Relaxed point defects in SiCu2SeS2 (Cmc21)

Each is one defect in a periodic cell, named by the atoms that it adds and removes. Nearby atoms may have rearranged, and its site needn't be the most stable one. Unless it was free, the lattice is the bulk crystal's, which may come from another functional.

One interstitial H atom (Cu24HS24Se12Si12, charge +1), loosely relaxed in r2SCAN:
73
Lattice="-11.0413 0 0 -5.5207 9.7244 0 0 0 -12.4163" pbc="T T T"
Si -11.208 1.112 -12.341
H -8.536 1.411 -12.26
Si -5.525 4.453 -12.324
Si -11.026 7.613 -12.315
S -1.875 2.128 -11.717
S -9.461 2.268 -11.677
S -7.317 5.39 -11.717
S -3.738 5.39 -11.742
S -12.825 8.566 -11.717
S -9.264 8.597 -11.729
Se -11.082 5.415 -11.563
Se -5.527 8.676 -11.565
Se -5.51 2.252 -11.537
Cu -3.633 5.508 -9.473
Cu -9.159 8.736 -9.465
Cu -1.95 2.236 -9.432
Cu -9.132 2.269 -9.434
Cu -7.462 5.483 -9.438
Cu -12.981 8.723 -9.442
Si -5.538 2.093 -9.165
Si -11.067 5.327 -9.18
Si -5.548 8.579 -9.174
S -7.337 1.133 -8.648
S -3.76 1.119 -8.608
S -12.86 4.375 -8.644
S -9.273 4.379 -8.605
S -14.797 7.619 -8.634
S -7.335 7.622 -8.64
Se -11.05 1.068 -8.45
Se -5.526 4.309 -8.464
Se -11.05 7.538 -8.463
Cu -7.446 1.007 -6.383
Cu -12.964 4.243 -6.389
Cu -14.647 7.501 -6.372
Cu -7.441 7.486 -6.385
Cu -3.599 1.013 -6.341
Cu -9.12 4.247 -6.332
Si -11.042 1.176 -6.077
Si -5.52 4.425 -6.099
Si -11.041 7.648 -6.096
S -12.836 8.611 -5.557
S -9.253 2.119 -5.502
S -1.794 2.134 -5.532
S -7.313 5.376 -5.54
S -3.731 5.373 -5.549
S -9.255 8.602 -5.544
Se -5.539 2.206 -5.382
Se -11.066 5.431 -5.368
Se -5.544 8.677 -5.37
Cu -1.938 2.253 -3.276
Cu -7.452 5.497 -3.286
Cu -3.605 5.513 -3.3
Cu -12.973 8.72 -3.308
Cu -9.133 8.735 -3.296
Cu -9.163 2.28 -3.233
Si -5.514 2.125 -3.029
Si -11.067 5.335 -3.008
Si -5.544 8.558 -3.01
S -7.305 1.139 -2.488
S -3.745 1.131 -2.454
S -14.78 7.626 -2.452
S -12.848 4.375 -2.442
S -9.263 4.396 -2.434
S -7.328 7.618 -2.431
Se -11.056 1.064 -2.26
Se -5.517 4.331 -2.274
Se -11.043 7.548 -2.268
Cu -6.778 0.711 -0.39
Cu -3.68 0.982 -0.201
Cu -12.976 4.243 -0.191
Cu -9.134 4.366 -0.181
Cu -14.638 7.498 -0.204
Cu -7.436 7.496 -0.172

One interstitial H atom (Cu24HS24Se12Si12, charge -1), loosely relaxed in r2SCAN:
73
Lattice="-11.0413 0 0 -5.5207 9.7244 0 0 0 -12.4163" pbc="T T T"
Si -11.037 1.194 -12.277
Si -5.51 4.421 -12.277
Si -11.039 7.712 -12.341
S -9.233 2.128 -11.728
S -1.803 2.145 -11.737
S -7.306 5.376 -11.725
S -3.72 5.372 -11.727
Se -11.047 5.522 -11.693
S -12.83 8.646 -11.728
S -9.253 8.636 -11.726
Se -5.53 2.204 -11.55
Se -5.53 8.698 -11.555
H -11.027 3.459 -10.287
Si -11.041 4.699 -9.461
Cu -7.415 5.485 -9.451
Cu -3.657 5.504 -9.456
Cu -9.021 2.223 -9.431
Cu -2.029 2.238 -9.438
Cu -12.865 8.62 -9.436
Cu -9.256 8.638 -9.44
Si -5.525 2.042 -9.169
Si -5.531 8.574 -9.183
S -7.321 7.617 -8.652
S -7.279 1.042 -8.617
S -3.758 1.051 -8.625
S -12.937 4.349 -8.562
S -9.145 4.329 -8.555
S -14.78 7.617 -8.632
Se -11.033 1.067 -8.46
Se -11.043 7.331 -8.491
Se -5.514 4.266 -8.435
Cu -7.425 0.991 -6.351
Cu -3.585 1 -6.362
Cu -14.636 7.492 -6.366
Cu -7.443 7.47 -6.401
Cu -12.948 4.245 -6.324
Cu -9.106 4.257 -6.318
Si -11.032 7.646 -6.233
Si -11.033 1.161 -6.094
Si -5.508 4.412 -6.074
S -12.814 8.587 -5.556
S -9.258 8.589 -5.559
S -9.249 2.108 -5.51
S -1.783 2.11 -5.509
S -7.292 5.372 -5.497
S -3.733 5.371 -5.498
Se -5.521 2.191 -5.355
Se -11.042 5.445 -5.375
Se -5.539 8.667 -5.359
Cu -12.97 8.733 -3.306
Cu -9.123 8.753 -3.31
Cu -1.931 2.24 -3.239
Cu -9.147 2.262 -3.247
Cu -7.446 5.504 -3.225
Cu -3.633 5.527 -3.233
Si -5.529 2.098 -2.99
Si -11.05 5.354 -3.024
Si -5.531 8.587 -2.986
S -12.838 4.39 -2.457
S -7.314 1.137 -2.441
S -3.746 1.131 -2.419
S -9.265 4.386 -2.432
S -14.777 7.645 -2.406
S -7.317 7.639 -2.41
Se -11.034 7.581 -2.303
Se -11.04 1.075 -2.239
Se -5.518 4.31 -2.235
Cu -7.422 1.021 -0.181
Cu -3.6 1.028 -0.15
Cu -12.927 4.269 -0.192
Cu -9.123 4.265 -0.157
Cu -14.631 7.51 -0.13
Cu -7.434 7.502 -0.138

One interstitial H atom (Cu24HS24Se12Si12, atomic moments summing to 0.9 μB), loosely relaxed in r2SCAN:
73
Lattice="-11.0413 0 0 -5.5207 9.7244 0 0 0 -12.4163" pbc="T T T"
Si -11.039 1.187 -12.283
Si -5.512 4.418 -12.285
Si -11.027 7.703 -12.344
S -9.226 2.128 -11.736
S -1.797 2.15 -11.733
S -7.308 5.372 -11.728
S -3.722 5.374 -11.731
Se -11.05 5.503 -11.686
S -12.825 8.637 -11.73
S -9.248 8.629 -11.726
Se -5.531 2.199 -11.56
Se -5.528 8.69 -11.565
H -11.004 3.456 -10.222
Cu -7.403 5.5 -9.456
Cu -3.626 5.499 -9.465
Cu -2.037 2.233 -9.437
Cu -9.076 2.256 -9.442
Si -11.038 4.734 -9.445
Cu -9.253 8.639 -9.44
Cu -12.867 8.655 -9.437
Si -5.522 2.059 -9.185
Si -5.528 8.565 -9.196
S -3.775 1.05 -8.613
S -7.308 1.074 -8.636
S -12.934 4.341 -8.554
S -14.769 7.616 -8.634
S -7.321 7.62 -8.649
Se -11.049 1.053 -8.451
S -9.129 4.36 -8.542
Se -11.052 7.336 -8.496
Se -5.509 4.27 -8.436
Cu -7.443 0.983 -6.387
Cu -14.639 7.492 -6.365
Cu -7.44 7.47 -6.398
Cu -3.588 1.002 -6.347
Cu -12.96 4.234 -6.319
Cu -9.11 4.247 -6.314
Si -11.028 7.644 -6.222
Si -11.032 1.156 -6.081
Si -5.51 4.406 -6.068
S -12.815 8.593 -5.561
S -9.256 8.585 -5.559
S -9.241 2.105 -5.502
S -1.783 2.108 -5.498
S -7.291 5.371 -5.496
S -3.732 5.373 -5.5
Se -5.529 2.185 -5.355
Se -11.047 5.44 -5.38
Se -5.535 8.662 -5.359
Cu -12.968 8.738 -3.309
Cu -9.123 8.752 -3.31
Cu -1.932 2.242 -3.23
Cu -9.143 2.26 -3.239
Cu -7.441 5.509 -3.226
Cu -3.627 5.529 -3.237
Si -5.521 2.095 -2.988
Si -11.051 5.348 -3.022
Si -5.527 8.582 -2.984
S -12.841 4.39 -2.455
S -7.313 1.134 -2.444
S -3.742 1.125 -2.413
S -9.259 4.386 -2.439
S -14.769 7.644 -2.408
S -7.317 7.638 -2.415
Se -11.031 7.575 -2.305
Se -11.039 1.072 -2.239
Se -5.515 4.308 -2.239
Cu -7.429 1.008 -0.192
Cu -12.934 4.268 -0.192
Cu -9.128 4.268 -0.173
Cu -3.593 1.027 -0.143
Cu -14.632 7.509 -0.133
Cu -7.437 7.496 -0.148
